Relaxed structures: Ni2Al3 with Ag on 1 of 8 Ni sites and Sb on 6 of 12 Al sites

The cell and atoms relaxed within their starting symmetry. The learned potential PET-MAD chose the sites of any additives.

The crystal (AgAl6Ni7Sb6), relaxed in r2SCAN:
20
Lattice="7.859 -0.578 0.2776 -1.9229 6.3591 -0.2082 -2.5775 -3.1315 7.0318" pbc="T T T"
Al 2.871 2.966 0.036
Sb 5.567 3.077 1.052
Ni 1.266 1.587 1.184
Ni 3.559 5.001 1.18
Sb 3.463 0.219 1.255
Al 1.528 3.941 2.31
Ag 1.2 -0.967 2.357
Ni 3.4 2.535 2.401
Sb -1.022 1.144 2.478
Al 1.587 1.469 3.579
Al 6.335 -2.045 3.769
Ni -0.028 0.012 4.672
Sb 4.398 1.655 4.708
Ni 2.259 3.473 4.729
Sb 2.109 -1.403 4.954
Al 0.037 2.307 5.74
Ni -0.034 -2.406 5.949
Ni 2.07 1.033 5.886
Sb -2.275 -0.439 5.996
Al 5.078 -3.597 7.263
